Relaxed structures: Fm-3m KBr(100) on Pca21 HfO2(100)

5 cells of KBr(100) on 4 of HfO2(100), with [031] along [010]; the film is strained by −2.6% and −3.1% in the plane and +0.6% along its normal. The learned potential PET-MAD placed the film on the substrate, for up to three pairs of terminations. DFT then relaxed up to 6 Å on each side of the interface, with the rest of the substrate held and the rest of the film rigid, and the same atoms of each slab alone.

The interface (30 Br, 56 Hf, 30 K and 112 O atoms), relaxed in r2SCAN+rVV10:
228
Lattice="10.0294 0 0 0 10.0742 0 0 0 50.4" pbc="T T F"
O 0.015 3.817 6.673
O 5.029 3.817 6.673
O 0.015 8.854 6.673
O 5.029 8.854 6.673
O 2.463 1.127 6.859
O 7.478 1.127 6.859
O 2.463 6.164 6.859
O 7.478 6.164 6.859
Hf 1.203 2.534 7.607
Hf 6.218 2.534 7.607
Hf 1.203 7.571 7.607
Hf 6.218 7.571 7.607
Hf 3.792 4.989 7.789
Hf 8.807 4.989 7.789
Hf 3.792 10.026 7.789
Hf 8.807 10.026 7.789
O 2.72 3.434 8.475
O 7.735 3.434 8.475
O 2.72 8.472 8.475
O 7.735 8.472 8.475
O 0.083 1.286 8.724
O 5.097 1.286 8.724
O 0.083 6.323 8.724
O 5.097 6.323 8.724
O 0.11 3.794 9.263
O 5.124 3.794 9.263
O 0.11 8.831 9.263
O 5.124 8.831 9.263
O 2.738 0.844 9.601
O 7.753 0.844 9.601
O 2.738 5.881 9.601
O 7.753 5.881 9.601
Hf 3.818 2.518 10.197
Hf 8.833 2.518 10.197
Hf 3.818 7.554 10.197
Hf 8.833 7.554 10.197
Hf 1.179 5.009 10.523
Hf 6.193 5.009 10.523
Hf 1.179 10.046 10.523
Hf 6.193 10.046 10.523
O 2.18 3.27 11.094
O 7.194 3.27 11.094
O 2.18 8.307 11.094
O 7.194 8.307 11.094
O 4.831 1.26 11.515
O 9.846 1.26 11.515
O 4.831 6.297 11.515
O 9.846 6.297 11.515
O 4.823 3.772 11.821
O 9.838 3.772 11.821
O 4.823 8.809 11.821
O 9.838 8.809 11.821
O 2.146 0.694 12.309
O 7.16 0.694 12.309
O 2.146 5.731 12.309
O 7.16 5.731 12.309
Hf 1.165 2.522 12.827
Hf 6.18 2.522 12.827
Hf 1.165 7.559 12.827
Hf 6.18 7.559 12.827
Hf 3.849 0.003 13.168
Hf 8.864 0.003 13.168
Hf 3.849 5.04 13.168
Hf 8.864 5.04 13.168
O 2.869 3.213 13.687
O 7.884 3.213 13.687
O 2.869 8.25 13.687
O 7.884 8.25 13.687
O 0.203 1.261 14.224
O 5.218 1.261 14.224
O 0.203 6.298 14.224
O 5.218 6.298 14.224
O 0.203 3.779 14.383
O 5.218 3.779 14.383
O 0.203 8.816 14.383
O 5.218 8.816 14.383
O 2.869 0.694 14.92
O 7.884 0.694 14.92
O 2.869 5.731 14.92
O 7.884 5.731 14.92
Hf 3.849 2.522 15.439
Hf 8.864 2.522 15.439
Hf 3.849 7.559 15.439
Hf 8.864 7.559 15.439
Hf 1.165 0.003 15.78
Hf 6.18 0.003 15.78
Hf 1.165 5.04 15.78
Hf 6.18 5.04 15.78
O 2.146 3.213 16.298
O 7.16 3.213 16.298
O 2.146 8.25 16.298
O 7.16 8.25 16.298
O 4.812 1.261 16.835
O 9.826 1.261 16.835
O 4.812 6.298 16.835
O 9.826 6.298 16.835
O 4.812 3.779 16.994
O 9.826 3.779 16.994
O 4.812 8.816 16.994
O 9.826 8.816 16.994
O 2.146 0.694 17.532
O 7.16 0.694 17.532
O 2.146 5.731 17.532
O 7.16 5.731 17.532
Hf 1.165 2.522 18.05
Hf 6.18 2.522 18.05
Hf 1.165 7.559 18.05
Hf 6.18 7.559 18.05
Hf 3.849 0.003 18.391
Hf 8.864 0.003 18.391
Hf 3.849 5.04 18.391
Hf 8.864 5.04 18.391
O 2.869 3.213 18.909
O 7.884 3.213 18.909
O 2.869 8.25 18.909
O 7.884 8.25 18.909
O 5.213 1.244 19.383
O 0.176 1.261 19.372
O 0.179 6.292 19.366
O 5.221 6.277 19.389
O 0.184 3.806 19.74
O 5.202 3.766 19.693
O 5.205 8.798 19.706
O 0.186 8.839 19.753
O 2.807 0.788 20.11
O 2.82 5.817 20.109
O 7.884 0.705 20.157
O 7.892 5.729 20.165
Hf 8.837 7.51 20.648
Hf 3.826 2.491 20.704
Hf 8.837 2.491 20.665
Hf 3.834 7.519 20.722
Hf 6.256 4.938 21.024
Hf 6.264 9.987 21.036
Hf 1.174 0.092 21.061
Hf 1.17 5.131 21.052
O 7.256 3.231 21.63
O 2.301 3.485 21.631
O 7.299 8.281 21.647
O 2.372 8.579 21.686
O 4.929 1.178 21.893
O 0.003 1.517 21.915
O 4.979 6.231 21.917
O 0.078 6.628 21.888
O 4.922 3.698 22.425
O 4.957 8.721 22.438
O 2.297 1.038 22.726
O 9.945 4.07 22.666
O 2.385 6.106 22.679
O 9.999 9.098 22.744
O 7.353 0.767 22.847
O 7.421 5.833 22.85
Hf 6.168 2.303 23.4
Hf 1.217 2.609 23.406
Hf 6.249 7.404 23.409
Hf 3.74 9.995 23.444
Hf 3.816 5.031 23.478
Hf 1.216 7.573 23.456
Hf 8.816 0.006 23.971
Hf 8.713 4.955 24.006
O 7.448 3.397 24.424
O 2.61 3.723 24.353
O 2.581 8.718 24.43
O 4.844 1.178 24.478
O 9.909 1.633 24.546
O 5.038 6.18 24.522
O 7.404 8.61 24.462
O 0.114 6.322 24.554
Br 9.823 9.292 26.483
Br 7.984 5.435 26.718
K 3.013 0.351 27.069
K 8.966 2.352 27.081
K 4.869 4.387 27.123
K 0.985 6.317 27.168
K 6.808 8.43 27.166
Br 6.051 1.404 27.492
Br 1.864 3.291 27.515
Br 3.88 7.409 27.519
Br 2.88 0.333 30.519
Br 8.927 2.351 30.51
Br 4.935 4.378 30.529
K 7.919 5.345 30.522
Br 0.852 6.414 30.503
Br 6.959 8.367 30.5
K 5.901 1.332 30.616
K 1.917 3.377 30.632
K 3.904 7.393 30.635
K 9.926 9.432 30.551
K 2.903 0.338 33.846
Br 5.912 1.345 33.846
K 8.921 2.353 33.846
Br 1.9 3.36 33.846
K 4.909 4.368 33.846
Br 7.918 5.375 33.846
K 0.897 6.383 33.846
Br 3.906 7.39 33.846
K 6.915 8.398 33.846
Br 9.924 9.405 33.846
Br 2.903 0.338 37.136
K 5.912 1.345 37.136
Br 8.921 2.353 37.136
K 1.9 3.36 37.136
Br 4.909 4.368 37.136
K 7.918 5.375 37.136
Br 0.897 6.383 37.136
K 3.906 7.39 37.136
Br 6.915 8.398 37.136
K 9.924 9.405 37.136
K 2.913 0.337 40.428
Br 5.921 1.345 40.419
K 8.931 2.352 40.428
Br 1.909 3.36 40.419
K 4.919 4.367 40.428
Br 7.927 5.375 40.419
K 0.907 6.381 40.428
Br 3.915 7.39 40.419
K 6.925 8.396 40.428
Br 9.933 9.404 40.419
Br 2.908 0.342 43.724
K 5.917 1.35 43.696
Br 8.925 2.357 43.724
K 1.905 3.365 43.696
Br 4.913 4.372 43.724
K 7.923 5.38 43.696
Br 0.902 6.387 43.724
K 3.911 7.395 43.696
Br 6.919 8.402 43.724
K 9.929 9.41 43.696

The strained slab of Fm-3m KBr(100) alone (30 Br and 30 K atoms), relaxed in r2SCAN+rVV10:
60
Lattice="10.0294 0 0 0 10.0742 0 0 0 30.24" pbc="T T F"
K 2.887 0.35 6.921
Br 5.898 1.354 6.898
K 8.908 2.362 6.904
Br 1.885 3.376 6.9
K 4.897 4.375 6.934
Br 7.908 5.387 6.886
K 0.881 6.395 6.925
Br 3.892 7.401 6.904
K 6.904 8.405 6.927
Br 9.903 9.416 6.884
Br 2.891 0.345 10.198
K 5.901 1.347 10.195
Br 8.907 2.359 10.187
K 1.888 3.365 10.196
Br 4.897 4.373 10.205
K 7.906 5.377 10.177
Br 0.884 6.389 10.199
K 3.895 7.394 10.199
Br 6.904 8.402 10.199
K 9.913 9.411 10.178
K 2.889 0.338 13.477
Br 5.898 1.346 13.477
K 8.907 2.353 13.477
Br 1.887 3.361 13.477
K 4.895 4.368 13.477
Br 7.904 5.376 13.477
K 0.884 6.383 13.477
Br 3.892 7.39 13.477
K 6.901 8.398 13.477
Br 9.91 9.405 13.477
Br 2.889 0.338 16.768
K 5.898 1.346 16.768
Br 8.907 2.353 16.768
K 1.887 3.361 16.768
Br 4.895 4.368 16.768
K 7.904 5.376 16.768
Br 0.884 6.383 16.768
K 3.892 7.39 16.768
Br 6.901 8.398 16.768
K 9.91 9.405 16.768
K 2.9 0.337 20.06
Br 5.907 1.345 20.051
K 8.917 2.352 20.06
Br 1.895 3.36 20.051
K 4.905 4.367 20.06
Br 7.913 5.375 20.051
K 0.894 6.382 20.06
Br 3.901 7.39 20.051
K 6.911 8.396 20.06
Br 9.919 9.405 20.051
K 5.903 1.351 23.328
K 1.892 3.365 23.328
K 7.909 5.38 23.328
K 3.897 7.395 23.328
K 9.915 9.41 23.328
Br 2.894 0.343 23.356
Br 8.912 2.358 23.356
Br 4.9 4.372 23.356
Br 0.888 6.387 23.356
Br 6.906 8.402 23.356
